Relaxed structures: Pm-3m CsBr(110) on P63/mmc InGaO3(0001)

3 cells of CsBr(110) on 8 of InGaO3(0001), with [1-10] along [01-10]; the film is strained by +3.7% and −4.8% in the plane and +1.0% along its normal. The learned potential PET-MAD placed the film on the substrate, for up to three pairs of terminations. DFT then relaxed up to 6 Å on each side of the interface, with the rest of the substrate held and the rest of the film rigid, and the same atoms of each slab alone.

The interface (18 Br, 18 Cs, 24 Ga, 24 In and 72 O atoms), relaxed in r2SCAN+rVV10:
156
Lattice="-4.9823 -2.8765 0 6.643 -11.5061 0 0 0 50.4" pbc="T T F"
O 2.925 -11.739 6.524
O 1.264 -8.862 6.524
O -0.396 -5.986 6.524
O -2.057 -3.109 6.524
Ga 2.034 -10.335 7.224
Ga 0.373 -7.459 7.224
Ga -1.288 -4.582 7.224
Ga -2.949 -1.706 7.224
O 1.704 -10.522 9.006
O 0.043 -7.645 9.006
O -1.617 -4.769 9.006
O -3.278 -1.892 9.006
O 4.94 -10.571 9.088
O 3.28 -7.694 9.088
O 1.619 -4.818 9.088
O -0.042 -1.941 9.088
In 4.94 -8.653 10.044
In 3.279 -5.777 10.044
In 1.618 -2.9 10.044
In -0.043 -0.024 10.044
In 3.352 -11.488 10.2
In 1.691 -8.611 10.2
In 0.03 -5.734 10.2
In -1.631 -2.858 10.2
O 1.671 -12.458 11.131
O 0.01 -9.581 11.131
O -1.651 -6.705 11.131
O -3.312 -3.828 11.131
O 4.971 -12.469 11.207
O 3.31 -9.593 11.207
O 1.65 -6.716 11.207
O -0.011 -3.84 11.207
Ga 1.661 -12.465 13.124
O 3.321 -11.506 13.124
Ga 0 -9.588 13.124
Ga 3.321 -9.588 13.124
O 1.661 -8.63 13.124
O 4.982 -8.63 13.124
Ga -1.661 -6.712 13.124
Ga 1.661 -6.712 13.124
O 0 -5.753 13.124
O 3.321 -5.753 13.124
Ga -3.322 -3.835 13.124
Ga 0 -3.835 13.124
O -1.661 -2.877 13.124
O 1.661 -2.877 13.124
Ga -1.661 -0.959 13.124
O 0 0 13.124
O 1.661 -12.465 15.08
O 0 -9.588 15.08
O 3.321 -9.588 15.08
O -1.661 -6.712 15.08
O 1.661 -6.712 15.08
O -3.322 -3.835 15.08
O 0 -3.835 15.08
O -1.661 -0.959 15.08
In 3.321 -11.506 16.131
In 1.661 -8.63 16.131
In 4.982 -8.63 16.131
In 0 -5.753 16.131
In 3.321 -5.753 16.131
In -1.661 -2.877 16.131
In 1.661 -2.877 16.131
In 0 0 16.131
O 1.661 -10.547 17.183
O 4.982 -10.547 17.183
O 0 -7.671 17.183
O 3.321 -7.671 17.183
O -1.661 -4.794 17.183
O 1.661 -4.794 17.183
O -3.322 -1.918 17.183
O 0 -1.918 17.183
O 3.321 -11.506 19.138
Ga 1.661 -10.547 19.138
Ga 4.982 -10.547 19.138
O 1.661 -8.63 19.138
O 4.982 -8.63 19.138
Ga 0 -7.671 19.138
Ga 3.321 -7.671 19.138
O 0 -5.753 19.138
O 3.321 -5.753 19.138
Ga -1.661 -4.794 19.138
Ga 1.661 -4.794 19.138
O -1.661 -2.877 19.138
O 1.661 -2.877 19.138
Ga -3.322 -1.918 19.138
Ga 0 -1.918 19.138
O 0 0 19.138
O 3.332 -7.679 21.049
O 1.655 -4.798 21.038
O -0.002 -1.904 21.049
O 3.303 -13.432 21.142
O 1.644 -10.56 21.142
O 4.99 -10.543 21.074
O 0.008 -7.66 21.127
O -1.648 -4.792 21.127
In 3.3 -5.774 21.988
In 1.632 -2.885 21.988
In 6.611 -11.506 22.097
In 4.966 -8.657 22.097
In 1.696 -8.607 22.225
In 0.036 -5.732 22.235
In -1.623 -2.858 22.225
In 3.359 -11.485 22.275
O -0.087 -9.586 23.248
O 3.343 -9.535 23.179
O -1.738 -6.756 23.22
O 1.724 -6.653 23.184
O -3.363 -3.911 23.248
O 0.083 -3.809 23.184
O -1.603 -0.967 23.179
O 1.644 -12.474 23.342
Ga -2.447 -7.164 24.836
Ga -0.715 -9.945 24.917
Ga -3.99 -4.274 24.917
Ga 1.375 -12.629 25.175
O 0.001 -11.421 25.63
O -4.91 -2.916 25.631
O 3.261 -5.738 25.653
O 1.641 -2.934 25.653
Br 2.921 -11.737 26.86
Cs 4.014 -8.467 28.373
Cs 1.873 -4.676 28.364
Cs -0.341 -0.93 28.371
Br 0.518 -8.096 28.585
Br -1.766 -4.141 28.586
Br 5.19 -10.434 31.284
Cs -0.62 -6.117 31.46
Cs 1.542 -9.868 31.562
Br 2.979 -6.598 31.575
Br 0.763 -2.76 31.576
Cs -2.788 -2.369 31.563
Br 2.701 -11.871 34.552
Cs 4.085 -8.515 34.552
Br 0.486 -8.036 34.552
Cs 1.87 -4.68 34.552
Br -1.728 -4.2 34.552
Cs -0.344 -0.845 34.552
Br 5.192 -10.433 37.603
Cs 1.594 -9.953 37.603
Br 2.977 -6.598 37.603
Cs -0.621 -6.118 37.603
Br 0.763 -2.762 37.603
Cs -2.835 -2.283 37.603
Br 2.707 -11.868 40.681
Cs 4.094 -8.509 40.665
Br 0.492 -8.033 40.681
Cs 1.88 -4.674 40.665
Br -1.722 -4.197 40.681
Cs -0.334 -0.839 40.665
Br 5.191 -10.438 43.742
Cs 1.595 -9.959 43.713
Br 2.976 -6.603 43.742
Cs -0.619 -6.123 43.713
Br 0.762 -2.767 43.742
Cs -2.833 -2.288 43.713

The strained slab of Pm-3m CsBr(110) alone (18 Br and 18 Cs atoms), relaxed in r2SCAN+rVV10:
36
Lattice="-4.9823 -2.8765 0 6.643 -11.5061 0 0 0 28.8" pbc="T T F"
Br 2.711 -11.87 6.746
Br 0.496 -8.035 6.746
Br -1.718 -4.2 6.746
Cs 4.096 -8.515 6.757
Cs 1.881 -4.679 6.757
Cs -0.333 -0.844 6.757
Br 5.203 -10.432 9.801
Cs 1.605 -9.953 9.81
Br 2.988 -6.597 9.801
Cs -0.61 -6.117 9.81
Br 0.774 -2.761 9.801
Cs -2.824 -2.282 9.81
Br 2.712 -11.87 12.864
Cs 4.096 -8.514 12.864
Br 0.497 -8.034 12.864
Cs 1.881 -4.678 12.864
Br -1.717 -4.199 12.864
Cs -0.333 -0.843 12.864
Br 5.203 -10.432 15.916
Cs 1.605 -9.952 15.916
Br 2.988 -6.596 15.916
Cs -0.61 -6.117 15.916
Br 0.774 -2.761 15.916
Cs -2.824 -2.281 15.916
Br 2.718 -11.867 18.994
Cs 4.105 -8.508 18.978
Br 0.503 -8.032 18.994
Cs 1.891 -4.673 18.978
Br -1.711 -4.196 18.994
Cs -0.323 -0.837 18.978
Cs 1.606 -9.958 22.025
Cs -0.608 -6.122 22.025
Cs -2.822 -2.287 22.025
Br 5.202 -10.437 22.054
Br 2.987 -6.601 22.054
Br 0.773 -2.766 22.054
